Relaxed surfaces of Nb5Bi4 (I4/m)

Miller indices refer to the conventional cell with roughly a = 10.6 Å, c = 3.7 Å. A slab's termination, or an adsorbate's site, needn't be the most stable one. Unless it was free, the lattice is the bulk crystal's, which may come from another functional.

A (110) slab (8 Bi and 10 Nb atoms), relaxed in RPBE:
18
Lattice="3.7011 0 0 1.8506 7.5834 0 0 0 27.7293" pbc="T T F"
Bi 1.851 5.798 7.389
Bi 3.701 2.681 8.059
Nb 1.851 0.399 8.197
Nb 3.701 5.083 9.663
Nb 1.851 7.445 10.163
Nb 1.851 2.25 10.407
Bi 1.851 4.794 11.943
Nb 3.701 7.043 12.342
Bi 3.701 1.752 12.691
Bi 3.701 5.832 15.038
Nb 3.701 0.541 15.387
Bi 1.851 2.789 15.787
Nb 1.851 5.334 17.322
Nb 1.851 0.139 17.566
Nb 3.701 2.5 18.066
Nb 1.851 7.184 19.532
Bi 3.701 4.903 19.671
Bi 1.851 1.785 20.341

A (110) slab with H added as an adsorbate (16 Bi, 1 H and 20 Nb atoms), relaxed in RPBE with the first 18 atoms held:
37
Lattice="7.4022 0 0 1.8506 7.5834 0 0 0 27.7293" pbc="T T F"
Bi 1.851 5.798 6.139
Bi 5.552 5.798 6.139
Bi 3.701 2.681 6.809
Bi 7.402 2.681 6.809
Nb 1.851 0.399 6.947
Nb 5.552 0.399 6.947
Nb 3.701 5.083 8.413
Nb 7.402 5.083 8.413
Nb 1.851 7.445 8.913
Nb 5.552 7.445 8.913
Nb 1.851 2.25 9.157
Nb 5.552 2.25 9.157
Bi 1.851 4.794 10.693
Bi 5.552 4.794 10.693
Nb 3.701 7.043 11.092
Nb 7.402 7.043 11.092
Bi 3.701 1.752 11.441
Bi 7.402 1.752 11.441
Bi 3.696 5.882 13.8
Bi 7.402 5.882 13.8
Nb 3.7 0.585 14.172
Nb 7.399 0.587 14.22
Bi 1.85 2.835 14.524
Bi 5.546 2.838 14.535
Nb 1.843 5.342 16.056
Nb 5.55 5.379 16.063
Nb 1.858 0.188 16.339
Nb 5.537 0.19 16.34
Nb 3.692 2.571 16.813
Nb 7.407 2.587 16.813
Nb 5.548 7.274 18.307
Bi 3.691 5.006 18.4
Bi 7.404 5.006 18.408
Nb 1.845 7.273 18.438
Bi 1.851 1.879 19.106
Bi 5.544 1.887 19.101
H 1.855 6.952 20.231

A (110) slab with H added as an adsorbate (16 Bi, 1 H and 20 Nb atoms), relaxed in RPBE with the first 18 atoms held:
37
Lattice="7.4022 0 0 1.8506 7.5834 0 0 0 27.7293" pbc="T T F"
Bi 1.851 5.798 6.139
Bi 5.552 5.798 6.139
Bi 3.701 2.681 6.809
Bi 7.402 2.681 6.809
Nb 1.851 0.399 6.947
Nb 5.552 0.399 6.947
Nb 3.701 5.083 8.413
Nb 7.402 5.083 8.413
Nb 1.851 7.445 8.913
Nb 5.552 7.445 8.913
Nb 1.851 2.25 9.157
Nb 5.552 2.25 9.157
Bi 1.851 4.794 10.693
Bi 5.552 4.794 10.693
Nb 3.701 7.043 11.092
Nb 7.402 7.043 11.092
Bi 3.701 1.752 11.441
Bi 7.402 1.752 11.441
Bi 3.705 5.819 13.786
Bi 7.407 5.799 13.773
Nb 3.724 0.503 14.108
Nb 7.39 0.519 14.107
Bi 5.556 2.753 14.544
Bi 1.852 2.744 14.587
Nb 5.571 5.317 16.05
Nb 1.842 5.359 16.055
Nb 1.843 0.116 16.32
Nb 5.563 0.074 16.354
Nb 3.753 2.331 16.83
Nb 7.356 2.468 16.858
Bi 3.736 4.753 18.333
Bi 7.387 4.992 18.405
Nb 2.042 7.121 18.387
Nb 5.366 7.187 18.386
Bi 5.586 1.642 19.122
Bi 1.825 2.043 19.134
H 3.704 7.307 19.436

A (110) slab with H added as an adsorbate (16 Bi, 1 H and 20 Nb atoms), relaxed in RPBE with the first 18 atoms held:
37
Lattice="7.4022 0 0 1.8506 7.5834 0 0 0 27.7293" pbc="T T F"
Bi 1.851 5.798 6.139
Bi 5.552 5.798 6.139
Bi 3.701 2.681 6.809
Bi 7.402 2.681 6.809
Nb 1.851 0.399 6.947
Nb 5.552 0.399 6.947
Nb 3.701 5.083 8.413
Nb 7.402 5.083 8.413
Nb 1.851 7.445 8.913
Nb 5.552 7.445 8.913
Nb 1.851 2.25 9.157
Nb 5.552 2.25 9.157
Bi 1.851 4.794 10.693
Bi 5.552 4.794 10.693
Nb 3.701 7.043 11.092
Nb 7.402 7.043 11.092
Bi 3.701 1.752 11.441
Bi 7.402 1.752 11.441
Bi 3.696 5.873 13.808
Bi 7.404 5.859 13.809
Nb 7.387 0.576 14.141
Nb 3.716 0.568 14.167
Bi 1.851 2.82 14.41
Bi 5.553 2.828 14.608
Nb 1.853 5.32 16.099
Nb 5.546 5.404 16.104
Nb 1.83 0.187 16.322
Nb 5.573 0.186 16.32
Nb 3.585 2.608 16.835
Nb 7.523 2.596 16.835
H 1.852 3.556 17.048
Nb 5.586 7.245 18.272
Nb 1.814 7.261 18.301
Bi 3.715 5.007 18.498
Bi 7.385 4.972 18.497
Bi 5.545 1.884 19.045
Bi 1.854 1.788 19.175

A (110) slab with OH added as an adsorbate (16 Bi, 1 H, 20 Nb and 1 O atoms), relaxed in RPBE with the first 18 atoms held:
38
Lattice="7.4022 0 0 1.8506 7.5834 0 0 0 27.7293" pbc="T T F"
Bi 1.851 5.798 6.139
Bi 5.552 5.798 6.139
Bi 3.701 2.681 6.809
Bi 7.402 2.681 6.809
Nb 1.851 0.399 6.947
Nb 5.552 0.399 6.947
Nb 3.701 5.083 8.413
Nb 7.402 5.083 8.413
Nb 1.851 7.445 8.913
Nb 5.552 7.445 8.913
Nb 1.851 2.25 9.157
Nb 5.552 2.25 9.157
Bi 1.851 4.794 10.693
Bi 5.552 4.794 10.693
Nb 3.701 7.043 11.092
Nb 7.402 7.043 11.092
Bi 3.701 1.752 11.441
Bi 7.402 1.752 11.441
Bi 3.695 5.876 13.786
Bi 7.403 5.877 13.789
Nb 3.701 0.573 14.173
Nb 7.399 0.575 14.213
Bi 1.846 2.819 14.518
Bi 5.553 2.82 14.54
Nb 1.843 5.335 16.032
Nb 5.55 5.385 16.024
Nb 1.815 0.159 16.355
Nb 5.595 0.158 16.375
Nb 3.689 2.516 16.79
Nb 7.417 2.552 16.82
Bi 3.717 4.993 18.342
Nb 5.535 7.284 18.3
Bi 7.374 5.012 18.355
Nb 1.859 7.25 18.667
Bi 1.875 1.91 19.077
Bi 5.524 1.912 19.07
O 1.838 6.924 20.603
H 8.496 6.9 21.223

A (110) slab (16 Bi and 20 Nb atoms), relaxed in RPBE with the first 18 atoms held:
36
Lattice="7.4022 0 0 1.8506 7.5834 0 0 0 27.7293" pbc="T T F"
Bi 1.851 5.798 6.139
Bi 5.552 5.798 6.139
Bi 3.701 2.681 6.809
Bi 7.402 2.681 6.809
Nb 1.851 0.399 6.947
Nb 5.552 0.399 6.947
Nb 3.701 5.083 8.413
Nb 7.402 5.083 8.413
Nb 1.851 7.445 8.913
Nb 5.552 7.445 8.913
Nb 1.851 2.25 9.157
Nb 5.552 2.25 9.157
Bi 1.851 4.794 10.693
Bi 5.552 4.794 10.693
Nb 3.701 7.043 11.092
Nb 7.402 7.043 11.092
Bi 3.701 1.752 11.441
Bi 7.402 1.752 11.441
Bi 3.702 5.845 13.794
Bi 7.403 5.845 13.793
Nb 3.704 0.553 14.143
Nb 7.404 0.554 14.145
Bi 1.852 2.803 14.54
Bi 5.552 2.803 14.538
Nb 1.85 5.345 16.075
Nb 5.553 5.344 16.073
Nb 1.851 0.151 16.32
Nb 5.553 0.151 16.32
Nb 3.703 2.513 16.819
Nb 7.402 2.514 16.817
Nb 1.85 7.198 18.288
Nb 5.55 7.199 18.287
Bi 3.703 4.918 18.42
Bi 7.402 4.918 18.422
Bi 1.85 1.799 19.09
Bi 5.552 1.799 19.091
